Relaxed structures: P63/m Nb3Se4(10-10) on P42/mnm SnO2(110)

2 cells of Nb3Se4(10-10) on 3 of SnO2(110), with [0001] along [1-10]; the film is strained by −3.2% and −4.5% in the plane and +3.1% along its normal. The learned potential PET-MAD placed the film on the substrate, for up to three pairs of terminations. DFT then relaxed up to 6 Å on each side of the interface, with the rest of the substrate held and the rest of the film rigid, and the same atoms of each slab alone.

The strained slab of P63/m Nb3Se4(10-10) alone (24 Nb and 32 Se atoms), relaxed in r2SCAN+rVV10:
56
Lattice="0 6.7203 0 -9.6145 0 0 0 0 30.24" pbc="T T F"
Nb -0.879 1.673 6.977
Nb -0.879 5.033 6.976
Se -7.994 1.673 7.122
Se -7.994 5.033 7.122
Se -2.252 3.353 8.327
Se -2.252 6.713 8.327
Nb -9.24 3.353 8.659
Nb -9.24 6.713 8.659
Se -7.026 3.354 10.336
Se -7.026 6.714 10.336
Se -0.281 1.672 10.732
Se -0.281 5.033 10.732
Se -4.085 1.674 10.867
Se -4.085 5.035 10.867
Nb -2.226 3.354 11.257
Nb -2.226 6.714 11.257
Nb -6.406 1.674 12.191
Nb -6.406 5.033 12.191
Nb -8.63 3.349 12.393
Nb -8.63 6.709 12.393
Nb -3.194 1.678 13.344
Nb -3.194 5.038 13.344
Se -1.337 3.359 13.72
Se -1.337 6.719 13.72
Se -5.153 0.001 13.838
Se -5.153 3.361 13.838
Se -8.029 1.665 14.256
Se -8.029 5.025 14.256
Nb -5.776 1.67 15.853
Nb -5.776 5.03 15.853
Se -3.199 1.701 16.235
Se -3.199 5.062 16.235
Se -7.045 3.346 17.332
Se -7.045 6.706 17.332
Nb -4.468 0.019 17.717
Nb -4.468 3.38 17.717
Se -2.289 0.012 19.407
Se -2.289 3.372 19.407
Se -9.05 1.688 19.685
Se -5.168 1.691 19.709
Se -9.05 5.048 19.685
Se -5.168 5.051 19.709
Nb -7.152 0.008 20.097
Nb -7.152 3.368 20.097
Nb -1.704 1.69 21.272
Nb -1.704 5.051 21.272
Nb -3.972 0.011 21.392
Nb -3.972 3.371 21.392
Nb -8.225 1.695 22.096
Nb -8.225 5.055 22.096
Se -6.398 0.012 22.663
Se -6.398 3.373 22.663
Se -0.407 0.011 22.982
Se -0.407 3.371 22.982
Se -3.384 1.692 23.228
Se -3.384 5.053 23.228

The interface (24 Nb, 72 O, 32 Se and 36 Sn atoms), relaxed in r2SCAN+rVV10:
164
Lattice="0 6.7203 0 -9.6145 0 0 0 0 51.2" pbc="T T F"
O -6.411 0 6.805
O -3.206 0 6.805
O -0.001 0 6.805
O -8.012 2.111 7.978
O -4.807 2.111 7.978
O -1.602 2.111 7.978
O -8.013 4.6 7.975
O -4.808 4.6 7.975
O -1.603 4.6 7.975
Sn -8.012 6.716 7.97
Sn -4.808 6.716 7.97
Sn -1.603 6.716 7.97
Sn -6.411 3.356 8.24
Sn -3.206 3.356 8.24
Sn -0.001 3.356 8.24
O -9.613 6.716 9.418
O -6.408 6.716 9.418
O -3.203 6.716 9.418
O -6.41 3.359 10.233
O -3.205 3.359 10.233
O -0.001 3.359 10.233
O -8.012 1.313 11.511
O -4.807 1.313 11.511
O -1.602 1.313 11.511
O -8.012 5.403 11.512
O -4.807 5.403 11.512
O -1.603 5.403 11.512
Sn -6.41 6.718 11.464
Sn -3.205 6.718 11.464
Sn 0 6.718 11.464
Sn -8.012 3.358 11.553
Sn -4.808 3.358 11.553
Sn -1.603 3.358 11.553
O -6.41 3.36 12.81
O -3.205 3.36 12.81
O 0 3.36 12.81
O -6.41 0 13.558
O -3.205 0 13.558
O 0 0 13.558
Sn -8.012 0 14.864
Sn -4.807 0 14.864
Sn -1.602 0 14.864
O -8.012 2.054 14.864
O -4.807 2.054 14.864
O -1.602 2.054 14.864
Sn -6.41 3.36 14.864
Sn -3.205 3.36 14.864
Sn 0 3.36 14.864
O -8.012 4.666 14.864
O -4.807 4.666 14.864
O -1.602 4.666 14.864
O -6.41 0 16.17
O -3.205 0 16.17
O 0 0 16.17
O -6.41 3.36 16.918
O -3.205 3.36 16.918
O 0 3.36 16.918
Sn -6.41 0 18.224
Sn -3.205 0 18.224
Sn 0 0 18.224
O -8.012 1.306 18.224
O -4.807 1.306 18.224
O -1.602 1.306 18.224
Sn -8.012 3.36 18.224
Sn -4.807 3.36 18.224
Sn -1.602 3.36 18.224
O -8.012 5.414 18.224
O -4.807 5.414 18.224
O -1.602 5.414 18.224
O -6.41 3.36 19.53
O -3.205 3.36 19.53
O 0 3.36 19.53
O -6.41 0 20.278
O -3.205 0 20.278
O 0 0 20.278
Sn -8.011 0.001 21.534
Sn -4.806 0.001 21.543
Sn -1.603 0.001 21.553
O -8 2.047 21.59
O -4.819 2.048 21.593
O -1.598 2.044 21.58
Sn -9.609 3.361 21.606
Sn -6.41 3.361 21.629
Sn -3.205 3.361 21.604
O -8 4.674 21.59
O -4.819 4.674 21.593
O -1.598 4.678 21.58
O -9.597 0.001 22.867
O -6.415 0.001 22.86
O -3.212 0.001 22.873
O -9.583 3.362 23.641
O -3.219 3.362 23.63
O -6.417 3.362 23.732
Sn -6.406 0.002 24.845
Sn -9.609 0.002 24.863
Sn -3.199 0.002 24.878
O -1.592 1.266 25.031
Sn -1.592 3.362 24.989
O -1.592 5.459 25.032
O -7.999 1.259 25.123
O -4.816 1.264 25.075
Sn -8 3.362 25.129
Sn -4.822 3.362 25.101
O -7.999 5.465 25.123
O -4.816 5.46 25.075
O -3.187 3.362 26.198
O -0.014 3.362 26.235
O -6.409 3.363 26.435
Se -1.704 0.005 28.225
Se -1.684 3.366 28.349
Se -4.575 1.653 28.423
Se -4.575 5.078 28.423
Se -8.309 1.667 28.668
Se -8.308 5.065 28.667
Nb -6.434 3.365 29.035
Nb -6.435 0.006 29.229
Nb -1.016 1.652 30.078
Nb -1.016 5.079 30.077
Nb -3.387 0.005 30.158
Nb -3.404 3.365 30.166
Nb -7.506 1.692 31.196
Nb -7.506 5.046 31.196
Se -5.647 3.369 31.563
Se -9.429 0.006 31.734
Se -5.639 0.009 31.68
Se -9.442 3.366 31.707
Se -2.73 1.683 32.028
Se -2.73 5.044 32.028
Nb -0.546 1.679 33.711
Nb -0.546 5.039 33.711
Se -7.584 1.71 34.093
Se -7.584 5.071 34.093
Se -1.815 3.355 35.19
Se -1.815 6.715 35.19
Nb -8.853 0.028 35.575
Nb -8.853 3.388 35.575
Se -6.594 0.029 37.173
Se -6.594 3.389 37.173
Se -9.473 1.695 37.586
Se -9.473 5.055 37.586
Se -3.672 1.699 37.71
Se -3.672 5.059 37.71
Nb -1.814 0.021 38.085
Nb -1.814 3.381 38.085
Nb -5.998 1.708 39.034
Nb -5.998 5.068 39.034
Nb -8.21 0.025 39.233
Nb -8.21 3.385 39.233
Nb -2.773 1.705 40.173
Nb -2.773 5.065 40.173
Se -0.914 0.025 40.548
Se -0.914 3.385 40.548
Se -4.733 0.025 40.683
Se -4.733 3.385 40.683
Se -7.619 1.706 41.093
Se -7.619 5.066 41.093
Nb -5.377 1.704 42.708
Nb -5.377 5.064 42.708
Se -2.75 1.702 43.064
Se -2.75 5.062 43.064
Se -6.629 0.024 44.263
Se -6.629 3.384 44.263
Nb -4.142 0.025 44.417
Nb -4.142 3.385 44.417

The strained slab of P63/m Nb3Se4(10-10) alone (24 Nb and 32 Se atoms), relaxed in r2SCAN+rVV10:
56
Lattice="0 6.7203 0 -9.6145 0 0 0 0 30.24" pbc="T T F"
Se -1.624 0.004 6.982
Se -1.625 3.364 6.982
Se -4.556 1.684 7.201
Se -4.556 5.044 7.201
Se -8.176 1.684 7.538
Se -8.175 5.045 7.538
Nb -6.34 0.004 8.105
Nb -6.34 3.364 8.105
Nb -0.957 1.684 8.818
Nb -0.957 5.044 8.818
Nb -3.308 0.003 8.915
Nb -3.308 3.363 8.915
Nb -7.411 1.687 10.104
Nb -7.411 5.047 10.104
Se -9.383 0.004 10.512
Se -9.383 3.365 10.512
Se -5.522 0.008 10.554
Se -5.522 3.368 10.554
Se -2.645 1.682 10.783
Se -2.645 5.043 10.783
Nb -0.51 1.677 12.524
Nb -0.51 5.037 12.524
Se -7.548 1.708 12.907
Se -7.548 5.068 12.907
Se -1.78 3.353 14.003
Se -1.78 6.713 14.003
Nb -8.818 0.026 14.388
Nb -8.818 3.386 14.388
Se -6.559 0.027 15.986
Se -6.559 3.387 15.986
Se -9.438 1.692 16.399
Se -9.438 5.053 16.399
Se -3.637 1.697 16.523
Se -3.637 5.057 16.523
Nb -1.779 0.018 16.898
Nb -1.779 3.379 16.898
Nb -5.963 1.705 17.848
Nb -5.963 5.065 17.848
Nb -8.174 0.023 18.046
Nb -8.174 3.383 18.046
Nb -2.737 1.703 18.987
Nb -2.737 5.063 18.987
Se -0.879 0.022 19.361
Se -0.879 3.382 19.361
Se -4.697 0.022 19.496
Se -4.697 3.383 19.496
Se -7.583 1.704 19.906
Se -7.583 5.064 19.906
Nb -5.342 1.702 21.521
Nb -5.342 5.062 21.521
Se -2.714 1.699 21.877
Se -2.714 5.059 21.877
Se -6.593 0.021 23.076
Se -6.593 3.381 23.076
Nb -4.106 0.022 23.23
Nb -4.106 3.383 23.23
